Relaxed structures from a DFT study of these cases:
- tetraisopropoxohafnium adsorbed on Cu2O(100) with 5.6 bridging OH per nm² (a model of copper's native oxide)
- the reaction O-H* + Hf(OiPr)4 → O-Hf(OiPr)3* + iPrOH (Hf(OiPr)4 = tetraisopropoxohafnium) on Cu2O(100) with 5.6 bridging OH per nm² (a model of copper's native oxide)
- the reaction Hf(OiPr)4 → Hf(OiPr)3* + OiPr* (with further changes of bonds; Hf(OiPr)4 = tetraisopropoxohafnium) on Cu2O(100) with 5.6 bridging OH per nm² (a model of copper's native oxide)

They can include metastable forms and reference structures, such as a clean host or a free molecule. Learned potentials proposed many of the starting structures, and made any amorphous part.

A slab (C12Cu64H44HfO44), relaxed in r2SCAN+rVV10 with the first 56 atoms held:
165
Lattice="11.9648 0 0 0 11.9648 0 0 0 32.5" pbc="T T F"
H 2.984 0.804 6.008
H 8.967 0.816 6.012
H 5.975 3.802 6.002
H 11.955 3.81 6.005
H 2.991 6.791 6.003
H 8.97 6.787 6
H -0.001 9.783 6.015
H 5.982 9.79 6.003
O 5.976 2.989 6.521
O 11.957 2.994 6.521
O 2.989 5.976 6.522
O 8.971 5.975 6.521
O 5.98 8.975 6.521
O 11.962 8.967 6.53
O 2.984 11.954 6.526
O 8.966 11.963 6.525
Cu 1.565 0.014 7.71
Cu 4.402 0.014 7.711
Cu 7.549 0.019 7.712
Cu 10.384 0.017 7.71
Cu 1.411 3.013 7.706
Cu 4.558 3.011 7.706
Cu 7.394 3.013 7.707
Cu 10.54 3.014 7.707
Cu 1.57 6.001 7.706
Cu 4.406 5.999 7.708
Cu 7.552 5.999 7.706
Cu 10.388 6.001 7.708
Cu 1.416 8.988 7.714
Cu 4.563 8.997 7.706
Cu 7.397 8.995 7.708
Cu 10.542 8.988 7.713
O 5.975 0.001 8.656
O 2.984 2.988 8.651
O 8.967 2.99 8.653
O 5.98 5.982 8.652
O 11.962 5.983 8.652
O 2.992 8.972 8.655
O 8.968 8.971 8.656
O 11.957 11.963 8.655
Cu 2.983 1.487 9.714
Cu 5.978 1.505 9.71
Cu 8.969 1.488 9.714
Cu 11.958 1.503 9.708
Cu 2.985 4.491 9.708
Cu 5.98 4.481 9.716
Cu 8.97 4.493 9.71
Cu 11.96 4.482 9.714
Cu 2.989 7.469 9.715
Cu 5.978 7.486 9.708
Cu 8.969 7.469 9.718
Cu 11.961 7.485 9.71
Cu 2.986 10.476 9.71
Cu 5.977 10.464 9.718
Cu 8.969 10.476 9.71
Cu 11.958 10.46 9.715
O 5.973 2.991 10.793
O 11.941 2.992 10.787
O 3.013 5.975 10.791
O 8.937 5.978 10.793
O 5.989 8.97 10.794
O 11.939 8.972 10.79
O 2.972 11.96 10.79
O 9.033 11.962 10.79
Cu 1.478 8.967 11.844
Cu 4.487 11.949 11.831
Cu 7.533 11.954 11.844
Cu 1.506 0.024 11.899
Cu 10.503 0.02 11.9
Cu 1.467 2.975 11.861
Cu 4.475 2.965 11.86
Cu 7.464 2.984 11.867
Cu 10.453 2.999 11.867
Cu 1.522 5.971 11.866
Cu 4.494 5.97 11.88
Cu 7.459 5.978 11.886
Cu 10.438 5.993 11.85
Cu 4.488 8.953 11.858
Cu 7.478 8.974 11.877
Cu 10.462 8.97 11.882
O 2.969 2.94 12.916
O 8.959 2.987 12.937
O 11.957 6.007 12.881
O 2.976 8.926 12.905
O 6.009 11.947 12.864
O 0.026 0.071 12.986
O 5.976 5.98 12.974
O 8.972 8.975 12.955
Cu 5.999 1.529 13.847
Cu 3.071 4.528 13.828
Cu 2.993 7.343 13.841
Cu 0.05 7.566 13.844
Cu 5.973 10.4 13.846
Cu 3.071 1.37 13.866
Cu 8.987 1.417 13.889
Cu 11.96 1.641 13.939
Cu 5.983 4.379 13.88
Cu 11.882 4.458 13.854
Cu 8.914 4.559 13.886
Cu 8.922 7.407 13.906
Cu 5.981 7.57 13.895
Cu 0.121 10.459 13.909
Cu 3.051 10.496 13.854
Cu 8.996 10.55 13.896
O 5.927 2.934 15.037
O 0.072 8.995 15.013
O 3.127 11.907 15.044
O 8.978 0.003 15.082
O 11.835 3.082 15.067
O 3.206 5.934 15.066
O 8.808 5.977 15.069
O 5.878 9.008 15.052
H 4.132 5.992 15.394
H 3.977 11.896 15.502
H 9.8 0.01 15.587
H 6.706 2.948 15.607
H 0.657 3.222 15.642
H 0.839 8.873 15.59
H 6.64 9.022 15.644
H 9.567 5.957 15.665
H 1.955 1.566 16.422
H 11.064 7.228 16.364
O 2.007 3.586 16.702
O 1.013 6.667 16.748
H 11.089 4.766 16.843
H 6.972 4.961 16.783
H 4.284 2.264 16.868
H 6.682 7.367 17.102
C 2.163 2.268 17.239
Hf 2.496 5.432 17.192
O 4.465 5.841 17.196
C 11.648 6.833 17.212
C 3.596 2.065 17.692
C 11.046 5.504 17.651
H 6.049 3.791 17.76
C 6.539 4.766 17.769
H 3.747 1.041 18.043
H 0.139 2.217 17.979
H 10.002 5.632 17.953
H 0.072 8.813 17.979
C 5.54 5.863 18.11
C 6.21 7.228 18.079
H 5.479 8.024 18.228
C 1.152 2.049 18.349
C 11.607 7.87 18.321
H 3.831 2.745 18.519
H 7.35 4.743 18.501
H 11.596 5.1 18.507
H 10.58 8.057 18.641
H 1.218 1.028 18.731
H 6.981 7.304 18.849
O 2.361 5.365 19.106
H 5.147 5.677 19.121
H 1.343 2.744 19.17
H 0.217 7.516 19.18
H 3.879 7.23 20.218
C 2.545 5.55 20.488
H 2.185 7.675 20.466
H 3.348 4.871 20.814
C 2.972 6.982 20.771
H 0.458 5.855 20.938
H 0.969 4.162 21.008
C 1.27 5.186 21.233
H 3.166 7.126 21.835
H 1.416 5.275 22.311

A slab (C12Cu64H44HfO44), relaxed in r2SCAN+rVV10 with the first 56 atoms held:
165
Lattice="11.9648 0 0 0 11.9648 0 0 0 32.5" pbc="T T F"
H 2.984 0.804 6.008
H 8.967 0.816 6.012
H 5.975 3.802 6.002
H 11.955 3.81 6.005
H 2.991 6.791 6.003
H 8.97 6.787 6
H -0.001 9.783 6.015
H 5.982 9.79 6.003
O 5.976 2.989 6.521
O 11.957 2.994 6.521
O 2.989 5.976 6.522
O 8.971 5.975 6.521
O 5.98 8.975 6.521
O 11.962 8.967 6.53
O 2.984 11.954 6.526
O 8.966 11.963 6.525
Cu 1.565 0.014 7.71
Cu 4.402 0.014 7.711
Cu 7.549 0.019 7.712
Cu 10.384 0.017 7.71
Cu 1.411 3.013 7.706
Cu 4.558 3.011 7.706
Cu 7.394 3.013 7.707
Cu 10.54 3.014 7.707
Cu 1.57 6.001 7.706
Cu 4.406 5.999 7.708
Cu 7.552 5.999 7.706
Cu 10.388 6.001 7.708
Cu 1.416 8.988 7.714
Cu 4.563 8.997 7.706
Cu 7.397 8.995 7.708
Cu 10.542 8.988 7.713
O 5.975 0.001 8.656
O 2.984 2.988 8.651
O 8.967 2.99 8.653
O 5.98 5.982 8.652
O 11.962 5.983 8.652
O 2.992 8.972 8.655
O 8.968 8.971 8.656
O 11.957 11.963 8.655
Cu 2.983 1.487 9.714
Cu 5.978 1.505 9.71
Cu 8.969 1.488 9.714
Cu 11.958 1.503 9.708
Cu 2.985 4.491 9.708
Cu 5.98 4.481 9.716
Cu 8.97 4.493 9.71
Cu 11.96 4.482 9.714
Cu 2.989 7.469 9.715
Cu 5.978 7.486 9.708
Cu 8.969 7.469 9.718
Cu 11.961 7.485 9.71
Cu 2.986 10.476 9.71
Cu 5.977 10.464 9.718
Cu 8.969 10.476 9.71
Cu 11.958 10.46 9.715
O 2.996 -0.001 10.791
O 5.96 2.989 10.791
O 11.96 2.988 10.786
O 2.991 5.979 10.787
O 9.028 5.979 10.795
O 5.995 8.971 10.793
O 11.953 8.968 10.788
O 8.918 11.962 10.79
Cu 10.46 2.983 11.849
Cu 4.501 5.984 11.837
Cu 1.489 8.969 11.844
Cu 10.425 11.944 11.84
Cu 1.502 0.004 11.86
Cu 4.47 0.002 11.887
Cu 1.478 3.009 11.872
Cu 4.475 3.013 11.874
Cu 7.459 2.996 11.854
Cu 1.526 5.947 11.895
Cu 10.511 5.949 11.891
Cu 7.528 5.975 11.856
Cu 4.502 8.988 11.865
Cu 7.49 8.951 11.868
Cu 10.473 8.956 11.873
Cu 7.435 11.958 11.88
O 8.961 3.004 12.911
O 2.974 3.056 12.936
O 6.01 5.972 12.89
O 8.985 8.94 12.946
O 2.986 9.017 12.906
O 11.941 11.936 12.876
O 0.041 5.893 12.973
O 5.952 11.95 12.973
Cu 8.916 1.425 13.848
Cu 3.049 1.469 13.846
Cu 11.827 1.523 13.842
Cu 0.027 10.374 13.835
Cu 2.93 10.604 13.832
Cu 6.016 1.575 13.895
Cu 11.921 4.329 13.932
Cu 6.041 4.415 13.865
Cu 3.128 4.627 13.876
Cu 9.005 4.562 13.884
Cu 9.022 7.371 13.899
Cu 0.109 7.469 13.9
Cu 3.102 7.46 13.866
Cu 6.046 7.534 13.854
Cu 6.044 10.362 13.892
Cu 8.93 10.523 13.874
O 8.8 0 15.018
O 0.032 8.936 14.996
O 3.098 0.05 15.064
O 11.752 2.894 15.062
O 6.039 3.008 15.066
O 9.011 5.961 15.096
O 3.217 6.055 15.054
O 6.053 8.93 15.065
H 3.999 11.896 15.439
H 4.081 6.066 15.486
H 9.542 0.025 15.634
H 0.569 2.741 15.642
H 6.867 3 15.563
H 9.842 5.948 15.588
H 6.885 8.921 15.556
H 0.775 9.067 15.6
H 2.005 4.355 16.282
H 10.893 10.64 16.375
O 1.934 2.351 16.655
O 0.834 11.244 16.733
H 6.702 11.18 16.683
H 10.915 1.153 16.839
H 4.29 3.556 16.782
C 2.165 3.679 17.133
Hf 2.317 0.49 17.205
C 11.477 11.054 17.213
O 4.213 11.856 17.289
H 5.019 9.33 17.356
C 10.864 0.415 17.648
H 6.694 0.737 17.575
C 3.604 3.82 17.591
C 6.554 11.623 17.672
H 0.137 3.906 17.83
H 9.817 0.287 17.938
H 3.809 4.847 17.905
H 11.871 9.071 17.965
C 1.154 4.013 18.215
C 5.157 11.311 18.184
C 4.916 9.817 18.329
C 11.477 10.022 18.328
H 7.317 11.231 18.349
H 3.798 3.159 18.441
H 11.405 0.823 18.506
H 1.288 5.04 18.56
H 3.906 9.631 18.705
H 10.465 9.852 18.704
H 5.628 9.368 19.026
O 2.099 0.622 19.109
H 1.275 3.337 19.064
H 0.14 10.367 19.153
H 5.025 11.788 19.168
C 2.224 0.56 20.508
H 4.19 1.461 20.487
H 0.151 0.014 20.819
H 2.867 2.601 20.776
H 2.594 11.522 20.771
H 0.473 1.753 20.9
C 3.231 1.593 20.989
C 0.864 0.766 21.158
H 3.388 1.505 22.066
H 0.944 0.7 22.245

A slab (C12Cu64H44HfO44), relaxed in r2SCAN+rVV10 with the first 56 atoms held:
165
Lattice="11.9648 0 0 0 11.9648 0 0 0 32.5" pbc="T T F"
H 2.984 0.804 6.008
H 8.967 0.816 6.012
H 5.975 3.802 6.002
H 11.955 3.81 6.005
H 2.991 6.791 6.003
H 8.97 6.787 6
H -0.001 9.783 6.015
H 5.982 9.79 6.003
O 5.976 2.989 6.521
O 11.957 2.994 6.521
O 2.989 5.976 6.522
O 8.971 5.975 6.521
O 5.98 8.975 6.521
O 11.962 8.967 6.53
O 2.984 11.954 6.526
O 8.966 11.963 6.525
Cu 1.565 0.014 7.71
Cu 4.402 0.014 7.711
Cu 7.549 0.019 7.712
Cu 10.384 0.017 7.71
Cu 1.411 3.013 7.706
Cu 4.558 3.011 7.706
Cu 7.394 3.013 7.707
Cu 10.54 3.014 7.707
Cu 1.57 6.001 7.706
Cu 4.406 5.999 7.708
Cu 7.552 5.999 7.706
Cu 10.388 6.001 7.708
Cu 1.416 8.988 7.714
Cu 4.563 8.997 7.706
Cu 7.397 8.995 7.708
Cu 10.542 8.988 7.713
O 5.975 0.001 8.656
O 2.984 2.988 8.651
O 8.967 2.99 8.653
O 5.98 5.982 8.652
O 11.962 5.983 8.652
O 2.992 8.972 8.655
O 8.968 8.971 8.656
O 11.957 11.963 8.655
Cu 2.983 1.487 9.714
Cu 5.978 1.505 9.71
Cu 8.969 1.488 9.714
Cu 11.958 1.503 9.708
Cu 2.985 4.491 9.708
Cu 5.98 4.481 9.716
Cu 8.97 4.493 9.71
Cu 11.96 4.482 9.714
Cu 2.989 7.469 9.715
Cu 5.978 7.486 9.708
Cu 8.969 7.469 9.718
Cu 11.961 7.485 9.71
Cu 2.986 10.476 9.71
Cu 5.977 10.464 9.718
Cu 8.969 10.476 9.71
Cu 11.958 10.46 9.715
O 3.117 -0.001 10.795
O 5.971 2.987 10.787
O 11.963 2.99 10.786
O 2.984 5.975 10.79
O 9.004 5.979 10.792
O 5.979 8.972 10.793
O 11.83 8.968 10.787
O 8.959 11.964 10.787
Cu 1.588 0.006 11.818
Cu 10.497 0.021 11.798
Cu 1.503 2.981 11.844
Cu 4.508 5.993 11.83
Cu 7.491 5.981 11.819
Cu 1.4 8.99 11.791
Cu 4.432 8.992 11.794
Cu 4.482 2.971 11.859
Cu 7.463 3.014 11.856
Cu 10.47 3.033 11.858
Cu 1.489 5.98 11.87
Cu 10.49 5.963 11.862
Cu 10.392 8.923 11.947
Cu 7.443 8.97 11.907
Cu 4.587 11.938 11.929
Cu 7.527 11.934 11.939
O 0.054 0.014 12.833
O 2.909 9.025 12.827
O 2.99 2.953 12.925
O 8.962 3.073 12.909
O 6.018 6.041 12.897
O 11.958 5.99 12.954
O 8.898 8.956 13.028
O 6.071 11.873 13.055
Cu 9.181 1.483 13.804
Cu 0.104 1.576 13.805
Cu 5.881 4.437 13.797
Cu 3.061 4.55 13.83
Cu 2.962 7.439 13.774
Cu 5.643 7.599 13.81
Cu 0.08 10.411 13.802
Cu 2.933 10.574 13.831
Cu 9.239 10.623 13.783
Cu 2.994 1.386 13.885
Cu 5.971 1.519 13.934
Cu 0.075 4.407 13.879
Cu 8.916 4.653 13.851
Cu 0.132 7.575 13.863
Cu 5.698 10.305 13.954
Cu 7.981 8.611 14.602
H 9.329 6.801 14.835
O 3.104 6.014 14.944
O 9.403 0.07 14.978
O 0.123 2.963 15.032
O 5.771 3.016 14.969
O 5.112 8.911 15.035
O 0.101 9.012 15.023
O 8.844 6.011 15.116
O 2.906 11.945 15.086
H 10.305 0.098 15.325
H 3.979 6.054 15.374
H 0.97 2.963 15.498
H 0.925 9.039 15.526
H 6.455 3.199 15.648
H 3.72 11.914 15.604
H 9.055 2.806 15.746
H 5.695 8.756 15.797
H 7.45 10.899 16.29
O 7.568 8.156 16.384
H 9.76 9.728 16.471
O 7.724 4.052 16.675
O 5.476 6.01 16.713
Hf 7.451 6.019 16.727
C 8.744 3.074 16.775
H 7.331 1.444 16.869
H 10.33 4.521 17.027
H 6.082 10.241 17.226
C 7.162 10.409 17.225
H 3.512 5.883 17.267
C 8.179 1.832 17.438
H 4.551 3.646 17.43
C 7.921 9.111 17.415
C 9.423 9.314 17.426
H 8.931 1.044 17.485
H 10.774 2.872 17.454
C 9.967 3.605 17.5
H 9.939 8.364 17.584
C 4.497 5.776 17.735
H 7.392 11.093 18.044
H 9.716 10.005 18.221
C 4.628 4.356 18.257
H 4.521 7.829 18.391
H 7.611 8.655 18.359
H 7.841 2.069 18.451
H 9.734 3.807 18.547
O 8.086 6.295 18.509
H 5.598 4.21 18.739
C 4.623 6.83 18.822
H 3.842 4.14 18.984
H 5.598 6.762 19.31
H 9.705 5.745 19.61
H 3.846 6.699 19.578
C 8.665 6.059 19.774
H 7.873 4.052 19.865
H 9.232 8.125 20.074
C 7.918 4.946 20.489
C 8.671 7.344 20.586
H 6.896 5.259 20.712
H 7.648 7.695 20.744
H 8.414 4.691 21.428
H 9.129 7.173 21.562

A slab (C12Cu64H44HfO44), relaxed in r2SCAN+rVV10 with the first 56 atoms held:
165
Lattice="11.9648 0 0 0 11.9648 0 0 0 32.5" pbc="T T F"
H 2.984 0.804 6.008
H 8.967 0.816 6.012
H 5.975 3.802 6.002
H 11.955 3.81 6.005
H 2.991 6.791 6.003
H 8.97 6.787 6
H -0.001 9.783 6.015
H 5.982 9.79 6.003
O 5.976 2.989 6.521
O 11.957 2.994 6.521
O 2.989 5.976 6.522
O 8.971 5.975 6.521
O 5.98 8.975 6.521
O 11.962 8.967 6.53
O 2.984 11.954 6.526
O 8.966 11.963 6.525
Cu 1.565 0.014 7.71
Cu 4.402 0.014 7.711
Cu 7.549 0.019 7.712
Cu 10.384 0.017 7.71
Cu 1.411 3.013 7.706
Cu 4.558 3.011 7.706
Cu 7.394 3.013 7.707
Cu 10.54 3.014 7.707
Cu 1.57 6.001 7.706
Cu 4.406 5.999 7.708
Cu 7.552 5.999 7.706
Cu 10.388 6.001 7.708
Cu 1.416 8.988 7.714
Cu 4.563 8.997 7.706
Cu 7.397 8.995 7.708
Cu 10.542 8.988 7.713
O 5.975 0.001 8.656
O 2.984 2.988 8.651
O 8.967 2.99 8.653
O 5.98 5.982 8.652
O 11.962 5.983 8.652
O 2.992 8.972 8.655
O 8.968 8.971 8.656
O 11.957 11.963 8.655
Cu 2.983 1.487 9.714
Cu 5.978 1.505 9.71
Cu 8.969 1.488 9.714
Cu 11.958 1.503 9.708
Cu 2.985 4.491 9.708
Cu 5.98 4.481 9.716
Cu 8.97 4.493 9.71
Cu 11.96 4.482 9.714
Cu 2.989 7.469 9.715
Cu 5.978 7.486 9.708
Cu 8.969 7.469 9.718
Cu 11.961 7.485 9.71
Cu 2.986 10.476 9.71
Cu 5.977 10.464 9.718
Cu 8.969 10.476 9.71
Cu 11.958 10.46 9.715
O 0.015 2.989 10.786
O 5.97 2.991 10.792
O 3.015 5.976 10.79
O 8.973 5.981 10.789
O 0.007 8.969 10.788
O 6.076 8.968 10.795
O 2.831 11.962 10.784
O 8.979 11.962 10.794
Cu 7.487 2.977 11.84
Cu 10.469 2.983 11.815
Cu 4.523 5.968 11.848
Cu 10.476 5.971 11.843
Cu 1.527 8.941 11.822
Cu 4.558 8.947 11.837
Cu 4.367 11.931 11.782
Cu 7.419 11.936 11.777
Cu 1.503 2.997 11.851
Cu 4.472 2.963 11.868
Cu 1.522 5.939 11.862
Cu 7.482 5.98 11.859
Cu 7.559 9.005 11.91
Cu 10.525 9.022 11.917
Cu 10.445 11.957 11.909
Cu 1.401 0.03 11.955
O 5.888 11.893 12.798
O 2.967 2.945 12.943
O 9.002 2.919 12.903
O 0.008 5.927 12.906
O 6.004 5.977 12.94
O 3.035 8.932 12.874
O 9.057 9.114 13.011
O 11.884 0.003 13.055
Cu 8.578 1.372 13.808
Cu 5.916 1.497 13.778
Cu 11.868 4.346 13.833
Cu 6.03 4.372 13.844
Cu 8.916 4.533 13.788
Cu 3.163 7.368 13.833
Cu 0.198 7.498 13.834
Cu 0.252 10.3 13.813
Cu 5.916 10.35 13.813
Cu 3.063 10.507 13.829
Cu 3.109 1.367 13.865
Cu 3.167 4.518 13.865
Cu 9.015 7.501 13.881
Cu 6 7.554 13.886
Cu 8.657 10.661 13.934
Cu 10.871 0.317 14.583
H 0.284 2.153 14.725
O 8.883 5.996 14.903
O 8.012 0.061 15.021
O 6.019 2.906 14.962
O 3.404 5.953 14.997
O 0.4 8.896 15.029
O 3.071 11.909 15.045
O 11.799 2.946 15.056
O 5.906 8.98 15.064
H 1.303 8.884 15.377
H 6.865 2.868 15.455
H 3.896 11.89 15.547
H 9.582 5.835 15.573
H 6.714 9.018 15.59
H 2.736 5.944 15.692
H 8.578 0.223 15.794
H 0.853 6.313 16.109
H 10.313 10.028 16.31
O 10.432 0.8 16.355
H 0.648 11.178 16.54
Hf 10.368 2.949 16.603
O 8.381 3.034 16.592
O 10.642 4.932 16.708
H 10.772 7.632 16.688
H 6.047 4.513 16.817
H 7.506 5.511 16.875
H 1.301 4.864 17.045
C 0.853 5.86 17.108
C 10.001 10.532 17.23
H 8.922 10.698 17.2
C 6.908 4.787 17.43
C 10.756 11.834 17.412
C 0.292 11.629 17.471
H 0.807 0.617 17.604
C 11.375 5.765 17.582
H 6.141 2.129 17.723
C 10.725 7.133 17.659
C 7.741 3.563 17.772
H 1.455 6.481 17.778
H 9.679 7.045 17.963
H 10.211 9.864 18.066
H 10.414 0.342 18.339
H 6.543 5.255 18.347
H 0.562 10.967 18.298
C 6.926 2.453 18.41
O 10.991 2.701 18.39
H 11.247 7.762 18.384
H 8.526 3.875 18.48
H 7.562 1.594 18.64
H 11.359 5.305 18.581
H 1.609 2.637 18.915
H 6.46 2.797 19.336
H 0.97 4.118 19.648
C 11.553 2.456 19.656
C 0.994 3.029 19.727
H 11.619 1.366 19.79
H 9.64 2.594 20.646
H 10.559 4.107 20.62
H 1.465 2.763 20.676
C 10.64 3.023 20.73
H 11.03 2.804 21.725

A slab (C12Cu64H44HfO44), relaxed in r2SCAN+rVV10 with the first 56 atoms held:
165
Lattice="11.9648 0 0 0 11.9648 0 0 0 32.5" pbc="T T F"
H 2.984 0.804 6.008
H 8.967 0.816 6.012
H 5.975 3.802 6.002
H 11.955 3.81 6.005
H 2.991 6.791 6.003
H 8.97 6.787 6
H -0.001 9.783 6.015
H 5.982 9.79 6.003
O 5.976 2.989 6.521
O 11.957 2.994 6.521
O 2.989 5.976 6.522
O 8.971 5.975 6.521
O 5.98 8.975 6.521
O 11.962 8.967 6.53
O 2.984 11.954 6.526
O 8.966 11.963 6.525
Cu 1.565 0.014 7.71
Cu 4.402 0.014 7.711
Cu 7.549 0.019 7.712
Cu 10.384 0.017 7.71
Cu 1.411 3.013 7.706
Cu 4.558 3.011 7.706
Cu 7.394 3.013 7.707
Cu 10.54 3.014 7.707
Cu 1.57 6.001 7.706
Cu 4.406 5.999 7.708
Cu 7.552 5.999 7.706
Cu 10.388 6.001 7.708
Cu 1.416 8.988 7.714
Cu 4.563 8.997 7.706
Cu 7.397 8.995 7.708
Cu 10.542 8.988 7.713
O 5.975 0.001 8.656
O 2.984 2.988 8.651
O 8.967 2.99 8.653
O 5.98 5.982 8.652
O 11.962 5.983 8.652
O 2.992 8.972 8.655
O 8.968 8.971 8.656
O 11.957 11.963 8.655
Cu 2.983 1.487 9.714
Cu 5.978 1.505 9.71
Cu 8.969 1.488 9.714
Cu 11.958 1.503 9.708
Cu 2.985 4.491 9.708
Cu 5.98 4.481 9.716
Cu 8.97 4.493 9.71
Cu 11.96 4.482 9.714
Cu 2.989 7.469 9.715
Cu 5.978 7.486 9.708
Cu 8.969 7.469 9.718
Cu 11.961 7.485 9.71
Cu 2.986 10.476 9.71
Cu 5.977 10.464 9.718
Cu 8.969 10.476 9.71
Cu 11.958 10.46 9.715
O 5.978 2.99 10.793
O 11.957 2.992 10.785
O 3.017 5.976 10.787
O 8.925 5.977 10.79
O 5.992 8.97 10.795
O 11.94 8.972 10.786
O 2.969 11.961 10.793
O 9.023 11.961 10.793
Cu 10.434 5.987 11.836
Cu 1.475 8.987 11.843
Cu 4.482 11.948 11.84
Cu 1.5 0.033 11.9
Cu 10.494 0.028 11.904
Cu 1.481 2.97 11.862
Cu 4.488 2.96 11.868
Cu 7.477 2.972 11.857
Cu 10.47 2.983 11.865
Cu 1.521 5.971 11.85
Cu 4.493 5.971 11.879
Cu 7.45 5.972 11.887
Cu 4.491 8.965 11.856
Cu 7.48 8.967 11.877
Cu 10.458 8.968 11.87
Cu 7.519 11.941 11.85
O 2.982 2.932 12.922
O 8.972 2.956 12.927
O 11.956 5.997 12.859
O 2.976 8.967 12.901
O 8.974 8.964 12.949
O 5.997 11.929 12.885
O 0.018 0.095 12.987
O 5.967 5.97 12.977
Cu 3.05 4.525 13.828
Cu 11.899 4.46 13.848
Cu 2.958 7.373 13.816
Cu 0.045 7.558 13.816
Cu 3.077 1.368 13.879
Cu 8.96 1.397 13.898
Cu 6.044 1.519 13.861
Cu 6.004 4.366 13.875
Cu 8.94 4.53 13.867
Cu 8.931 7.39 13.889
Cu 6.015 7.557 13.901
Cu 5.977 10.382 13.876
Cu 0.099 10.48 13.903
Cu 3.073 10.52 13.877
Cu 8.986 10.535 13.894
Cu 0.013 1.656 13.953
O 3.16 5.957 15.035
O 8.827 5.951 15.039
O 0.039 8.995 14.971
O 6.025 2.933 15.051
O 11.87 3.101 15.079
O 6.044 8.982 15.079
O 3.167 11.921 15.079
O 9.018 11.948 15.082
H 4.083 6.044 15.358
H 6.853 2.977 15.547
H 4.038 11.941 15.496
H 0.695 3.253 15.643
H 9.579 5.937 15.645
H 0.767 8.865 15.593
H 5.259 8.938 15.64
H 8.222 11.916 15.625
H 10.988 7.275 16.342
H 2.063 1.675 16.419
O 2.065 3.696 16.701
H 6.896 5.467 16.685
O 0.95 6.769 16.737
H 11.088 4.812 16.831
H 4.373 2.417 16.876
C 2.249 2.383 17.238
Hf 2.449 5.568 17.195
O 4.362 6.184 17.201
C 11.575 6.899 17.194
H 6.481 7.854 17.335
H 6.035 4.158 17.526
C 6.482 5.146 17.647
C 11.013 5.553 17.634
C 3.684 2.214 17.7
H 9.963 5.648 17.924
H 11.893 8.895 17.95
H 0.222 2.274 17.965
H 3.855 1.198 18.063
C 5.437 6.143 18.123
C 1.237 2.133 18.341
C 6.028 7.534 18.278
C 11.502 7.938 18.298
H 7.302 5.073 18.366
H 3.901 2.907 18.52
H 11.565 5.17 18.498
H 10.469 8.089 18.62
H 5.253 8.252 18.556
H 1.326 1.112 18.717
O 2.305 5.469 19.107
H 5.049 5.807 19.098
H 6.8 7.545 19.05
H 1.406 2.828 19.166
H 0.127 7.609 19.157
H 3.802 7.278 20.338
C 2.443 5.604 20.5
H 2.102 7.732 20.53
H 3.229 4.907 20.828
C 2.871 7.022 20.845
H 0.837 4.215 20.921
H 0.345 5.915 20.893
C 1.14 5.228 21.189
H 3.021 7.13 21.921
H 1.253 5.279 22.274
